Relaxed crystal structures

Y3IrPt2Sn3 (P-62m), relaxed in r2SCAN:
{"group": "P-62m", "cell": {"a": 7.458, "c": 4.009}, "sites": [["Y", "3f", 0.4049, 0, 0], ["Ir", "1a", 0, 0, 0], ["Pt", "2d", "1/3", "2/3", 0.5], ["Sn", "3g", 0.7454, 0, 0.5]]}

Y3Ir2PtSn3 (P-62m), relaxed in r2SCAN:
{"group": "P-62m", "cell": {"a": 7.476, "c": 3.951}, "sites": [["Y", "3f", 0.406, 0, 0], ["Pt", "1a", 0, 0, 0], ["Ir", "2d", "1/3", "2/3", 0.5], ["Sn", "3g", 0.736, 0, 0.5]]}

Th3RuIr2Sn3 (P-62m), relaxed in r2SCAN:
{"group": "P-62m", "cell": {"a": 7.547, "c": 4.124}, "sites": [["Th", "3f", 0.4127, 0, 0], ["Ru", "1a", 0, 0, 0], ["Ir", "2d", "1/3", "2/3", 0.5], ["Sn", "3g", 0.753, 0, 0.5]]}
